Relaxed point defects in Y4Al4O11 (P1)

Each is one defect in a periodic cell, named by the atoms that it adds and removes. Nearby atoms may have rearranged, and its site needn't be the most stable one. Unless it was free, the lattice is the bulk crystal's, which may come from another functional.

One O vacancy (Al16O43Y16, charge -5, atomic moments summing to 0.7 μB), loosely relaxed in r2SCAN:
75
Lattice="10.3658 -0.0082 0.0011 5.1541 -5.3199 -7.3733 -5.1737 5.3062 -7.3775" pbc="T T T"
Al 7.79 0.231 -12.902
Al 2.672 0.205 -12.825
O 6.242 -0.853 -12.653
O 1.152 -0.854 -12.52
O 4.748 -2.514 -11.096
O 10.013 -2.527 -11.065
Y 2.554 -2.178 -10.992
O 3.181 0.117 -11.036
O 7.987 0.247 -11.032
Y 5.447 0.56 -11.024
Y 7.719 -2.173 -10.892
Y -0.102 0.324 -10.885
O 1.297 -0.976 -9.518
O 6.346 -0.912 -9.416
Al 2.695 0.293 -9.265
Al 5.27 -2.513 -9.232
Al 10.163 -2.342 -9.206
Al 0.05 2.835 -9.242
Al 5.315 2.927 -9.206
O 9.692 -4.15 -8.943
O 4.087 -3.966 -8.912
O 3.768 -1.361 -8.887
Al 7.826 0.136 -8.908
O 4.283 1.333 -8.879
O -1.322 1.528 -8.852
O -1.4 4.04 -8.949
O 3.779 4.051 -8.932
Y 0.096 0.163 -7.581
O 6.831 0.927 -7.466
Y -2.586 2.865 -7.451
Y 5.23 -5.186 -7.405
O 7.474 -5.008 -7.353
O 12.53 -4.956 -7.389
Y 2.575 -2.667 -7.405
O 5.661 -2.478 -7.362
O 10.733 -2.218 -7.373
Y 5.022 -0.161 -7.359
O 2.379 0.339 -7.377
Y 2.794 2.64 -7.399
O 0.523 2.923 -7.401
O 8.413 -0.616 -7.302
O 5.584 3.227 -7.343
Y 0.004 5.189 -7.345
Y 7.977 -2.672 -7.095
O 4.104 -3.98 -5.86
O -1.042 1.361 -5.894
O 4.188 1.382 -5.866
O -1.447 3.979 -5.869
O 9.4 -4.063 -5.807
O 3.735 -1.343 -5.832
Al 7.773 0.31 -5.763
O 3.713 4.044 -5.79
Al 5.222 -2.5 -5.507
Al 10.381 -2.332 -5.481
Al 2.684 0.273 -5.486
Al 0.048 2.878 -5.533
Al 5.24 2.948 -5.512
O 11.92 -3.459 -5.253
O 6.337 -0.891 -5.34
O 6.772 -3.552 -5.182
O 1.237 -0.869 -5.162
O 1.56 1.778 -5.22
O 6.745 1.841 -5.142
Y 0.05 0.488 -3.772
O 4.813 -2.586 -3.691
Y 7.831 -2.13 -3.715
O 3.158 0.217 -3.688
O 8.171 0.162 -3.735
Y 5.445 0.537 -3.661
O 10.052 -2.52 -3.635
Y 2.581 -2.108 -3.591
O 6.381 -0.966 -2.185
O 1.182 -0.726 -2.162
Al 7.825 0.246 -1.865
Al 2.725 0.489 -1.872

One interstitial Y atom (Al16O44Y17, charge +3), loosely relaxed in r2SCAN:
77
Lattice="10.3658 -0.0082 0.0011 5.1541 -5.3199 -7.3733 -5.1737 5.3062 -7.3775" pbc="T T T"
Al 2.664 0.086 -12.952
Al 7.891 0.185 -12.948
O 6.377 -0.938 -12.673
O 1.128 -0.821 -12.61
O 9.96 -2.379 -11.073
Y 0.077 0.478 -11.053
O 4.855 -2.513 -11.048
Y 2.579 -2.317 -11.013
Y 7.706 -2.274 -11.023
O 3.175 -0.119 -11.028
O 8.163 0.066 -11.044
Y 5.709 0.317 -11.044
Y 3.383 1.921 -10.966
O 1.16 -0.869 -9.5
O 6.398 -0.974 -9.423
Al 5.27 -2.487 -9.171
Al 10.42 -2.38 -9.169
Al 7.904 0.182 -9.158
Al -0.081 2.93 -9.168
Al 5.345 2.941 -9.185
O 3.605 3.901 -9.223
Al 2.696 -0.002 -9.109
O 4.196 1.301 -9.005
O 4.124 -3.984 -8.892
O 9.268 -3.897 -8.914
O -0.991 1.343 -8.931
O -1.541 4.016 -8.903
O 3.782 -1.387 -8.795
O 8.972 -1.273 -8.81
Y 10.346 -5.306 -7.365
Y 5.244 -5.244 -7.369
O 12.602 -4.997 -7.394
Y 5.211 -0.035 -7.369
O 2.246 0.395 -7.402
Y -2.507 2.624 -7.376
Y 2.711 2.676 -7.419
O 0.492 2.993 -7.429
O 5.624 3.06 -7.415
O 7.443 -4.879 -7.33
Y 2.652 -2.715 -7.321
Y 7.91 -2.621 -7.283
O 5.682 -2.375 -7.314
O 10.768 -2.311 -7.31
Y 0.038 0.023 -7.341
O 7.464 0.323 -7.349
O 4.145 1.394 -5.853
O -1.399 3.988 -5.926
O 3.786 4.045 -5.946
O 4.19 -3.989 -5.798
O 3.659 -1.309 -5.841
O -1.022 1.354 -5.834
O 9.354 -3.982 -5.666
Al 5.121 -2.431 -5.565
Al 2.633 0.276 -5.55
Al 0.077 2.888 -5.557
Al 5.235 2.979 -5.576
Al 10.515 -2.411 -5.5
O 8.814 -1.351 -5.509
Al 7.809 0.354 -5.544
O 12.025 -3.555 -5.283
O 6.117 -0.657 -5.333
O 6.73 1.897 -5.298
O 1.122 -0.824 -5.247
O 1.55 1.783 -5.246
O 6.777 -3.463 -5.059
O 4.82 -2.423 -3.676
Y 2.524 -2.064 -3.669
Y 6.999 -1.535 -3.678
O 2.986 0.242 -3.672
Y 0.06 0.507 -3.697
O 8.04 0.461 -3.654
Y 5.127 0.773 -3.701
O 10.507 -2.587 -3.627
O 1.109 -0.774 -2.095
O 6.111 -0.592 -2.047
Al 2.617 0.306 -1.812
Al 7.812 0.327 -1.798

One interstitial Y atom (Al16O44Y17, charge +2, atomic moments summing to 1.2 μB), loosely relaxed in r2SCAN:
77
Lattice="10.3658 -0.0082 0.0011 5.1541 -5.3199 -7.3733 -5.1737 5.3062 -7.3775" pbc="T T T"
Y 5.177 -0.003 -14.719
Al 2.648 0.095 -12.933
Al 7.887 0.193 -12.931
O 6.362 -0.926 -12.657
O 1.108 -0.829 -12.617
O 4.841 -2.525 -11.051
O 9.964 -2.412 -11.069
Y 0.102 0.504 -11.051
Y 2.568 -2.316 -11.008
Y 7.714 -2.253 -11.021
O 3.108 -0.119 -11.037
O 8.182 0.08 -11.045
Y 5.641 0.336 -11.037
Y 3.427 1.969 -10.995
O 1.137 -0.862 -9.491
O 6.388 -0.966 -9.434
Al 5.267 -2.489 -9.186
Al 10.416 -2.389 -9.175
Al 7.896 0.197 -9.171
Al 5.368 2.934 -9.179
O 3.625 3.914 -9.188
Al 2.684 0.025 -9.138
Al -0.075 2.924 -9.142
O 4.205 1.309 -9.001
O 4.124 -3.985 -8.897
O 9.272 -3.904 -8.898
O -0.99 1.342 -8.924
O -1.536 4.013 -8.882
O 3.771 -1.377 -8.818
O 8.956 -1.282 -8.821
Y 5.231 -5.256 -7.367
O 12.617 -4.99 -7.378
Y 0.038 0.019 -7.351
Y 5.211 -0.038 -7.387
O 7.47 0.329 -7.362
O 2.249 0.399 -7.409
Y -2.511 2.617 -7.37
Y 2.715 2.667 -7.432
O 0.487 2.977 -7.399
O 5.621 3.057 -7.403
O 7.434 -4.881 -7.324
Y 2.662 -2.715 -7.335
Y 7.903 -2.626 -7.278
O 5.667 -2.393 -7.343
O 10.782 -2.305 -7.323
O 3.667 -1.309 -5.856
O 4.147 1.387 -5.859
O -1.409 3.99 -5.914
O 3.769 4.032 -5.927
O 4.194 -3.987 -5.796
O -1.022 1.347 -5.83
O 9.361 -3.972 -5.689
Al 5.136 -2.428 -5.581
Al 2.641 0.277 -5.552
Al 5.228 2.964 -5.567
Al 10.533 -2.399 -5.514
O 8.843 -1.345 -5.546
Al 7.81 0.329 -5.55
Al 0.075 2.883 -5.545
O 6.135 -0.684 -5.405
O 12.03 -3.543 -5.29
O 1.134 -0.809 -5.269
O 6.731 1.882 -5.294
O 1.559 1.786 -5.229
O 6.766 -3.468 -5.079
O 4.806 -2.409 -3.674
Y 2.527 -2.071 -3.659
Y 6.945 -1.536 -3.656
O 3.001 0.22 -3.67
O 8.045 0.44 -3.653
Y 0.061 0.491 -3.695
Y 5.15 0.726 -3.7
O 10.549 -2.517 -3.635
O 1.118 -0.759 -2.073
O 6.111 -0.595 -1.973
Al 2.626 0.306 -1.804
Al 7.816 0.31 -1.788

One interstitial Al atom (Al17O44Y16, charge +1), loosely relaxed in r2SCAN:
77
Lattice="10.3658 -0.0082 0.0011 5.1541 -5.3199 -7.3733 -5.1737 5.3062 -7.3775" pbc="T T T"
Y -0.029 0.014 -14.701
Al 2.671 0.215 -12.946
Al 7.727 0.282 -12.92
O 6.248 -0.846 -12.683
O 1.156 -0.884 -12.601
O 4.838 -2.466 -11.052
Y 5.342 0.53 -11.055
O 10.047 -2.599 -11.046
Y 2.573 -2.216 -11.04
Y 7.617 -2.189 -10.99
Y 9.857 -0.316 -11.042
O 3.024 0.155 -11.013
O 7.777 0.295 -11.03
Al 1.459 1.258 -10.81
O 1.22 -0.939 -9.493
O 6.267 -0.864 -9.412
Al 0.003 2.947 -9.288
Al 10.489 -2.526 -9.173
Al 7.709 0.322 -9.176
Al 5.264 2.885 -9.196
Al 5.246 -2.437 -9.144
Al 2.786 0.1 -9.07
O 8.924 -1.242 -9.018
O -1.114 1.423 -8.958
O 9.283 -3.926 -8.866
O 4.185 1.317 -8.857
O 3.738 4.039 -8.942
O -1.451 4.085 -8.866
O 4.145 -3.928 -8.843
O 3.769 -1.353 -8.811
O 0.523 2.977 -7.472
O 12.595 -4.949 -7.363
O 10.782 -2.26 -7.37
Y -0.024 0.043 -7.437
O 2.191 0.407 -7.38
O 7.435 0.385 -7.371
Y -2.504 2.693 -7.389
Y 2.749 2.67 -7.375
O 5.609 3.041 -7.369
Y 0.037 5.288 -7.393
O 7.345 -4.879 -7.346
Y 2.674 -2.657 -7.301
Y 7.916 -2.628 -7.345
O 5.689 -2.358 -7.283
Y 5.24 -0.062 -7.304
O 3.736 -1.248 -5.857
O -1.001 1.412 -5.899
O 4.161 1.36 -5.852
O -1.429 4.033 -5.888
O 9.345 -3.956 -5.848
O 8.932 -1.221 -5.815
O 4.131 -3.955 -5.749
O 3.747 4.052 -5.728
Al 7.854 0.358 -5.555
Al 5.274 2.844 -5.556
Al 0.064 2.922 -5.576
Al 10.42 -2.377 -5.542
Al 2.632 0.274 -5.535
Al 5.227 -2.425 -5.445
O 11.911 -3.442 -5.289
O 6.786 1.838 -5.261
O 1.141 -0.825 -5.219
O 6.368 -0.773 -5.224
O 1.572 1.835 -5.237
O 6.901 -3.364 -5.099
O 10.059 -2.499 -3.68
O 4.764 -2.196 -3.685
Y 2.525 -2.136 -3.654
Y 7.963 -1.776 -3.708
O 2.972 0.227 -3.661
Y 5.214 0.41 -3.701
O 8.285 0.405 -3.665
Y 0.201 0.584 -3.677
O 6.356 -0.776 -2.157
O 1.137 -0.82 -2.117
Al 2.629 0.28 -1.803
Al 7.827 0.35 -1.805

One interstitial Al atom (Al17O44Y16, charge +3), loosely relaxed in r2SCAN:
77
Lattice="10.3658 -0.0082 0.0011 5.1541 -5.3199 -7.3733 -5.1737 5.3062 -7.3775" pbc="T T T"
Al 2.681 0.218 -12.879
Al 7.823 0.254 -12.904
O 6.362 -0.904 -12.662
O 1.226 -0.895 -12.578
Y 0.019 0.446 -11.239
O 9.987 -2.419 -11.05
Y 2.622 -2.201 -11.05
O 3.156 0.073 -11.058
Y 5.382 0.436 -11.068
O 4.857 -2.464 -11.042
Y 7.722 -2.168 -10.981
O 8.179 0.135 -11.029
O 6.327 -0.865 -9.458
O 1.112 -0.617 -9.468
Al -0.108 3.255 -9.445
Al 2.869 0.123 -9.274
Al 5.241 -2.424 -9.181
Al 10.412 -2.403 -9.206
Al 7.853 0.23 -9.195
Al 5.228 2.885 -9.206
O 9.292 -3.954 -8.939
O 4.109 -3.949 -8.923
O 8.888 -1.331 -8.85
O -0.839 1.293 -8.86
O -1.554 4.049 -8.897
O 3.684 3.979 -8.942
O 3.731 -1.354 -8.846
O 4.174 1.326 -8.849
Al 0.949 1.386 -8.64
O 0.589 2.928 -7.553
O 2.013 0.559 -7.458
Y 5.196 -5.261 -7.425
Y 10.347 -5.282 -7.371
O 12.574 -4.989 -7.395
O 7.385 -4.948 -7.358
Y 2.673 -2.702 -7.355
O 5.628 3.029 -7.37
Y 7.83 -2.74 -7.347
O 10.789 -2.392 -7.342
O 5.646 -2.319 -7.344
Y 5.265 -0.016 -7.333
O 7.516 0.357 -7.331
Y -2.506 2.664 -7.334
Y 2.892 2.801 -7.215
Y 10.066 -0.287 -7.12
O 4.128 -3.929 -5.862
O 3.656 -1.216 -5.933
O -1.354 4.006 -5.93
O 9.324 -3.995 -5.829
O -1.025 1.363 -5.772
O 4.141 1.4 -5.847
O 3.858 4.131 -5.789
O 8.814 -1.394 -5.725
Al 10.387 -2.518 -5.474
Al 5.179 -2.369 -5.529
Al 2.593 0.292 -5.546
Al 0.094 2.898 -5.541
Al 5.295 2.96 -5.506
Al 7.769 0.273 -5.446
O 11.916 -3.543 -5.204
O 1.059 -0.857 -5.244
O 6.259 -0.824 -5.201
O 1.581 1.831 -5.199
O 6.733 1.808 -5.2
O 6.711 -3.526 -5.136
O 10.026 -2.591 -3.651
O 4.66 -2.475 -3.741
Y 2.436 -2.08 -3.697
Y 7.776 -2.135 -3.669
O 2.98 0.19 -3.693
O 8.222 0.187 -3.66
Y 0.108 0.565 -3.673
Y 5.207 0.62 -3.738
O 6.249 -0.727 -2.234
O 1.085 -0.833 -2.149
Al 7.829 0.245 -1.848
Al 2.606 0.286 -1.846

One interstitial Al atom (Al17O44Y16, charge -1), loosely relaxed in r2SCAN:
77
Lattice="10.3658 -0.0082 0.0011 5.1541 -5.3199 -7.3733 -5.1737 5.3062 -7.3775" pbc="T T T"
Al 7.852 0.251 -12.953
Al 2.718 0.219 -12.879
O 6.364 -0.895 -12.653
O 1.233 -0.889 -12.508
Y -0.017 0.459 -11.255
O 3.542 -0.087 -11.229
O 9.929 -2.485 -11.079
O 8.119 0.131 -11.063
Y 5.674 0.594 -11.112
O 4.749 -2.54 -11.029
Y 2.516 -2.169 -11.021
Y 7.702 -2.197 -10.978
O 6.336 -0.916 -9.532
O 0.913 -0.78 -9.475
Al 3.431 0.298 -9.544
Al 5.225 -2.415 -9.196
Al 10.353 -2.37 -9.205
Al 7.823 0.226 -9.181
Al 5.314 2.94 -9.202
Al -0.051 2.962 -9.239
Al 1.431 1.075 -9.082
O -1.528 4.04 -8.955
O 4.083 -3.931 -8.877
O 9.274 -3.934 -8.928
O 8.802 -1.347 -8.861
O 4.774 1.218 -8.932
O 3.758 4.014 -8.855
O 3.75 -1.301 -8.831
O -1.085 1.342 -8.823
Y 5.19 -5.275 -7.414
O 12.536 -4.957 -7.384
O 7.392 -4.938 -7.376
Y 2.617 -2.64 -7.374
Y -2.449 2.615 -7.37
O 5.744 3.093 -7.362
Y 7.837 -2.709 -7.295
O 5.639 -2.317 -7.343
O 10.767 -2.318 -7.34
O 7.409 0.329 -7.326
O 1.872 0.535 -7.306
O 0.343 3.084 -7.328
Y 5.228 -0.054 -7.21
Y 10.118 -0.135 -7.229
Y 2.562 2.814 -7.238
O 4.119 -3.905 -5.882
O 9.332 -3.94 -5.892
O 3.626 -1.222 -5.898
O 4.063 1.432 -5.922
O -1.464 4.004 -5.944
O 3.866 4.147 -5.86
O 8.838 -1.311 -5.782
O -1.091 1.352 -5.758
Al 2.531 0.329 -5.556
Al 5.245 2.933 -5.551
Al 5.201 -2.397 -5.503
Al 10.337 -2.415 -5.472
Al -0.007 2.937 -5.496
Al 7.761 0.207 -5.422
O 11.96 -3.46 -5.25
O 6.726 -3.543 -5.215
O 1.051 -0.834 -5.178
O 6.212 -0.828 -5.203
O 6.677 1.773 -5.181
O 1.493 1.844 -5.123
O 4.695 -2.449 -3.725
Y 2.535 -2.013 -3.695
O 3.007 0.256 -3.7
Y 0.019 0.542 -3.677
Y 5.256 0.559 -3.653
O 9.997 -2.551 -3.648
O 8.156 0.204 -3.621
Y 7.609 -2.385 -3.351
O 1.102 -0.776 -2.166
O 6.224 -0.752 -2.112
Al 7.823 0.225 -1.823
Al 2.611 0.295 -1.846
Y 5.141 0.004 -0.025

One interstitial Al atom (Al17O44Y16, charge -3), loosely relaxed in r2SCAN:
77
Lattice="10.3658 -0.0082 0.0011 5.1541 -5.3199 -7.3733 -5.1737 5.3062 -7.3775" pbc="T T T"
Y 10.314 -0.032 -14.706
Al 7.785 0.264 -12.909
Al 2.639 0.266 -12.797
O 1.16 -0.925 -12.62
O 6.282 -0.853 -12.607
O 4.938 -2.592 -11.081
O 9.921 -2.595 -11.071
Y 2.657 -2.347 -11.093
Y 7.614 -2.207 -11.095
O 3.339 -0.17 -11.091
Y 10.125 -0.206 -11.082
O 7.95 0.247 -11.036
Y 5.406 0.556 -11.042
Al 1.322 1.494 -9.876
O 1.349 -1.276 -9.633
O 6.365 -0.948 -9.49
Al 2.886 -0.006 -9.259
Al 5.32 -2.514 -9.17
Al 10.469 -2.528 -9.202
Al 7.749 0.299 -9.177
Al 5.243 2.86 -9.205
Al -0.11 3.127 -9.224
O 9.055 -1.115 -9.025
O 4.191 -3.998 -8.887
O 4.396 1.198 -8.893
O -1.399 1.64 -8.878
O 3.694 3.999 -8.949
O 9.222 -3.851 -8.839
O 3.867 -1.447 -8.848
O -1.531 4.209 -8.826
Y 2.565 2.457 -7.668
Y 0.085 0.163 -7.59
O 10.802 -2.276 -7.379
O 7.359 0.331 -7.377
O 5.581 3.044 -7.375
O 0.41 3.17 -7.36
Y 10.349 -5.251 -7.348
O 7.314 -4.888 -7.338
O 12.628 -4.894 -7.34
Y 2.662 -2.588 -7.331
Y 7.885 -2.628 -7.299
O 5.68 -2.381 -7.323
Y 5.183 -0.143 -7.301
O 2.358 0.065 -7.335
Y -2.563 2.74 -7.345
O -1.044 1.406 -5.917
O -1.461 4.039 -5.903
O 9.363 -3.934 -5.819
O 3.779 -1.329 -5.838
O 8.926 -1.242 -5.824
O 4.162 1.296 -5.847
O 4.197 -3.994 -5.695
O 3.742 4.045 -5.747
Al 10.419 -2.357 -5.55
Al 7.846 0.296 -5.582
Al 5.182 2.819 -5.58
Al 0.04 2.939 -5.588
Al 2.652 0.215 -5.54
Al 5.261 -2.475 -5.388
O 1.548 1.778 -5.356
O 11.932 -3.46 -5.253
O 6.915 -3.37 -5.307
O 6.724 1.793 -5.27
O 1.165 -0.876 -5.178
O 6.354 -0.813 -5.221
O 10.037 -2.479 -3.691
O 4.643 -2.009 -3.671
Y 7.857 -1.934 -3.739
O 2.928 0.292 -3.66
O 8.263 0.339 -3.694
Y 5.19 0.415 -3.734
Y 0.147 0.489 -3.714
Y 2.495 -2.138 -3.588
O 1.097 -0.81 -2.113
O 6.23 -0.59 -2.069
Al 2.563 0.355 -1.793
Al 7.794 0.356 -1.82

One interstitial Al atom (Al17O44Y16, charge +2, atomic moments summing to 0.8 μB), loosely relaxed in r2SCAN:
77
Lattice="10.3658 -0.0082 0.0011 5.1541 -5.3199 -7.3733 -5.1737 5.3062 -7.3775" pbc="T T T"
Al 2.686 0.216 -12.959
Al 7.727 0.26 -12.927
O 6.247 -0.861 -12.689
O 1.15 -0.842 -12.578
O 9.972 -2.533 -11.056
Y 9.895 -0.245 -11.068
Y 5.353 0.526 -11.058
O 4.868 -2.477 -11.047
Y 2.603 -2.218 -11.05
Y 7.562 -2.214 -10.994
O 3.062 0.151 -11.008
O 7.811 0.199 -11.038
Al 1.596 1.274 -10.777
O 1.213 -0.873 -9.537
O 6.267 -0.877 -9.4
Al -0.001 2.957 -9.284
Al 10.464 -2.488 -9.18
Al 7.722 0.302 -9.177
Al 5.25 2.894 -9.201
Al 5.24 -2.448 -9.127
O 8.924 -1.233 -9.011
Al 2.806 0.077 -9.043
O -1.083 1.398 -8.985
O 9.282 -3.919 -8.879
O 3.72 4.039 -8.949
O -1.455 4.072 -8.89
O 4.129 -3.931 -8.842
O 3.762 -1.374 -8.8
O 4.175 1.321 -8.842
O 0.527 2.968 -7.482
O 7.358 -4.886 -7.353
O 12.577 -4.938 -7.366
Y 7.927 -2.63 -7.354
O 10.792 -2.249 -7.375
Y -0.026 0.05 -7.417
O 2.194 0.398 -7.376
O 7.429 0.405 -7.373
Y -2.509 2.703 -7.401
Y 2.758 2.669 -7.362
O 5.613 3.054 -7.368
Y 5.154 -5.284 -7.339
Y 2.675 -2.661 -7.273
O 5.694 -2.373 -7.274
Y 5.239 -0.066 -7.295
O 9.347 -3.95 -5.86
O -1.019 1.424 -5.894
O -1.437 4.027 -5.889
O 3.737 -1.262 -5.832
O 8.923 -1.215 -5.808
O 4.157 1.362 -5.849
O 4.137 -3.977 -5.741
O 3.744 4.057 -5.743
Al 7.839 0.375 -5.562
Al 0.058 2.919 -5.589
Al 5.252 2.865 -5.559
Al 10.421 -2.379 -5.537
Al 2.635 0.27 -5.532
Al 5.229 -2.432 -5.446
O 11.913 -3.461 -5.256
O 1.141 -0.832 -5.215
O 6.358 -0.77 -5.216
O 1.561 1.823 -5.24
O 6.753 1.85 -5.238
O 6.889 -3.4 -5.083
O 10.036 -2.502 -3.679
O 4.789 -2.329 -3.681
Y 2.542 -2.11 -3.663
Y 7.953 -1.734 -3.721
O 2.98 0.233 -3.663
O 8.263 0.42 -3.665
Y 5.217 0.473 -3.706
Y 0.182 0.56 -3.678
O 6.34 -0.771 -2.172
O 1.137 -0.825 -2.122
Al 2.631 0.28 -1.81
Al 7.821 0.343 -1.797
Y 5.2 -0.017 -0.023

One interstitial Al atom (Al17O44Y16, charge -2, atomic moments summing to 0.7 μB), loosely relaxed in r2SCAN:
77
Lattice="10.3658 -0.0082 0.0011 5.1541 -5.3199 -7.3733 -5.1737 5.3062 -7.3775" pbc="T T T"
Y 10.312 -0.023 -14.72
Al 7.786 0.251 -12.913
Al 2.652 0.248 -12.814
O 1.164 -0.932 -12.628
O 6.276 -0.858 -12.629
O 4.946 -2.584 -11.084
O 9.892 -2.543 -11.084
Y 2.666 -2.359 -11.094
Y 7.598 -2.22 -11.094
O 3.315 -0.157 -11.092
Y 10.181 -0.152 -11.091
O 7.988 0.162 -11.047
Y 5.4 0.539 -11.045
Al 1.383 1.55 -9.804
O 1.36 -1.282 -9.643
O 6.371 -0.952 -9.476
Al -0.131 3.139 -9.268
Al 5.322 -2.516 -9.158
Al 10.461 -2.511 -9.204
Al 2.89 -0.019 -9.249
Al 7.761 0.286 -9.187
Al 5.244 2.857 -9.213
O 9.064 -1.117 -8.995
O 4.173 -3.985 -8.89
O 4.392 1.2 -8.886
O -1.392 1.635 -8.887
O 3.695 4.011 -8.949
O 9.223 -3.847 -8.847
O 3.878 -1.44 -8.831
O -1.535 4.205 -8.829
Y 0.056 0.161 -7.568
Y 2.671 2.508 -7.552
Y 10.347 -5.272 -7.356
O 10.8 -2.275 -7.373
O 2.325 0.114 -7.362
O 7.369 0.333 -7.378
Y -2.567 2.73 -7.357
O 5.578 3.04 -7.381
O 0.451 3.111 -7.405
O 7.315 -4.87 -7.323
O 12.609 -4.891 -7.345
Y 2.656 -2.598 -7.337
Y 7.901 -2.633 -7.291
O 5.7 -2.4 -7.297
Y 5.199 -0.143 -7.305
O 3.768 -1.314 -5.861
O 4.152 1.313 -5.868
O -1.047 1.408 -5.911
O -1.445 4.031 -5.925
O 9.343 -3.932 -5.827
O 8.921 -1.244 -5.814
O 3.727 4.025 -5.806
O 4.185 -4 -5.705
Al 2.645 0.211 -5.554
Al 7.839 0.297 -5.581
Al 5.191 2.837 -5.578
Al 0.05 2.93 -5.608
Al 10.417 -2.367 -5.545
Al 5.245 -2.468 -5.399
O 1.556 1.782 -5.365
O 6.708 1.785 -5.26
O 11.928 -3.477 -5.232
O 6.849 -3.439 -5.151
O 1.159 -0.876 -5.186
O 6.354 -0.822 -5.22
O 10.033 -2.481 -3.689
O 4.625 -2.034 -3.694
Y 7.857 -1.911 -3.713
O 2.925 0.295 -3.669
Y 5.188 0.438 -3.741
O 8.265 0.35 -3.694
Y 0.149 0.498 -3.714
Y 2.474 -2.122 -3.601
O 1.098 -0.807 -2.112
O 6.22 -0.596 -2.092
Al 2.565 0.36 -1.792
Al 7.778 0.36 -1.819

One interstitial O atom (Al16O45Y16, charge -2), loosely relaxed in r2SCAN:
77
Lattice="10.3658 -0.0082 0.0011 5.1541 -5.3199 -7.3733 -5.1737 5.3062 -7.3775" pbc="T T T"
Y 5.042 -0.036 -14.721
Al 7.79 0.248 -12.93
O 6.279 -0.861 -12.565
Al 2.668 0.293 -12.564
O 1.129 -0.821 -12.544
O 9.906 -2.476 -11.082
Y 7.66 -2.132 -11.053
O 3.604 -0.464 -11.06
O 8.112 0.197 -11.053
Y 5.432 0.621 -11.057
Y 2.631 -2.381 -11.033
Y 0.033 0.472 -11.025
O 2.095 1.099 -10.806
O 1.138 -0.884 -9.524
O 6.287 -0.865 -9.536
Al 2.752 0.133 -9.407
Al 5.206 -2.43 -9.206
Al 10.399 -2.402 -9.232
Al 7.791 0.235 -9.184
Al 0.097 2.908 -9.159
Al 5.193 2.951 -9.235
O 4.147 1.359 -8.953
O -1.462 3.993 -8.963
O 9.307 -3.937 -8.928
O 8.891 -1.265 -8.925
O -1.118 1.387 -8.897
O 3.679 4.049 -8.913
O 4.098 -3.954 -8.847
O 3.71 -1.366 -8.798
O 7.453 -4.987 -7.44
O 12.459 -4.901 -7.355
O 5.639 -2.253 -7.414
O 10.766 -2.295 -7.369
Y 0.039 0.027 -7.425
Y 5.119 -0.021 -7.397
O 2.25 0.359 -7.426
O 7.325 0.395 -7.388
Y 2.656 2.623 -7.415
Y -2.517 2.683 -7.387
O 5.631 3.082 -7.388
Y 5.261 -5.243 -7.322
Y 7.862 -2.72 -7.348
Y 2.623 -2.649 -7.333
O 0.449 3.068 -7.324
O 4.102 -3.933 -5.857
O 8.885 -1.243 -5.878
O -1.048 1.357 -5.875
O 4.155 1.374 -5.87
O -1.47 3.98 -5.936
O 3.723 4.067 -5.862
O 3.712 -1.285 -5.84
O 9.324 -3.959 -5.746
Al 5.225 -2.393 -5.575
Al 2.642 0.272 -5.553
Al 7.797 0.25 -5.561
O 6.722 -3.429 -5.519
Al 10.352 -2.36 -5.51
Al 0.028 2.912 -5.52
Al 5.21 2.955 -5.539
O 1.132 -0.833 -5.255
O 1.573 1.801 -5.25
O 11.914 -3.445 -5.196
O 6.273 -0.806 -5.212
O 6.707 1.832 -5.245
O 4.874 -2.531 -3.71
O 9.928 -2.4 -3.686
Y 2.634 -2.121 -3.658
O 3.048 0.164 -3.704
O 8.171 0.308 -3.673
Y 0.061 0.42 -3.719
Y 5.276 0.581 -3.702
O -0.274 2.624 -3.669
Y 7.549 -2.12 -3.577
O 1.134 -0.837 -2.177
O 6.233 -0.681 -2.133
Al 2.641 0.272 -1.875
Al 7.794 0.278 -1.789

One interstitial O atom (Al16O45Y16, charge -4), loosely relaxed in r2SCAN:
77
Lattice="10.3658 -0.0082 0.0011 5.1541 -5.3199 -7.3733 -5.1737 5.3062 -7.3775" pbc="T T T"
Al 2.603 0.213 -12.905
Al 7.847 0.269 -12.897
O 1.106 -0.898 -12.563
O 6.331 -0.816 -12.607
O 9.874 -2.615 -11.073
O 4.934 -2.328 -11.061
O 3.13 0.055 -11.106
Y 0.122 0.538 -11.071
Y 5.308 0.489 -11.08
Y 2.597 -2.268 -11.03
Y 7.703 -2.108 -11.024
O 8.183 0.194 -11.04
Y 2.679 2.523 -10.714
O 1.083 -0.978 -9.587
O 6.307 -0.799 -9.496
Al 10.376 -2.487 -9.241
Al 5.237 -2.381 -9.202
Al 2.508 0.168 -9.234
Al 7.838 0.281 -9.211
Al 5.283 2.938 -9.208
Al 0.168 3.049 -9.186
O 4.02 1.449 -8.989
O 3.695 -1.265 -8.891
O 8.875 -1.3 -8.922
O -1.004 1.37 -8.933
O -1.574 3.964 -8.899
O 3.795 4.088 -8.939
O 4.21 -3.871 -8.81
O 9.188 -3.893 -8.785
Y 5.216 0.049 -7.459
O 12.64 -4.962 -7.36
Y 2.689 -2.735 -7.42
O 5.641 -2.289 -7.41
O 10.809 -2.324 -7.364
Y 10.271 -0.024 -7.377
O 2.118 0.385 -7.399
O 7.455 0.38 -7.416
Y 2.626 2.708 -7.424
O 5.652 2.989 -7.372
Y 10.39 -5.234 -7.273
O 7.308 -4.905 -7.345
Y 7.837 -2.629 -7.306
Y -2.45 2.58 -7.343
O 0.445 3.108 -7.311
O 3.603 -1.33 -5.876
O 4.114 1.345 -5.923
O -0.972 1.419 -5.918
O -1.461 4.047 -5.88
O 4.157 -3.929 -5.815
O 9.273 -3.896 -5.794
O 8.927 -1.237 -5.85
O 3.748 4.037 -5.833
O 6.056 -0.705 -5.617
Al 2.624 0.25 -5.578
Al 10.4 -2.361 -5.497
Al 5.212 -2.341 -5.548
Al 0.055 2.947 -5.533
Al 5.205 2.871 -5.518
O 6.698 -3.511 -5.203
O 11.922 -3.503 -5.242
O 1.104 -0.812 -5.209
Al 7.79 0.135 -5.245
O 1.599 1.848 -5.202
O 6.71 1.779 -5.204
Y 5.281 0.361 -3.771
O 10.16 -2.513 -3.659
O 4.815 -2.38 -3.69
O 7.252 -0.793 -3.694
O 3.006 0.15 -3.674
Y 0.253 0.641 -3.657
O 8.554 0.96 -3.65
Y 2.546 -2.12 -3.638
O 1.128 -0.793 -2.122
Al 7.748 0.123 -2.119
O 5.927 -0.456 -1.822
Al 2.66 0.242 -1.78
Y 10.298 -0.011 -0.009
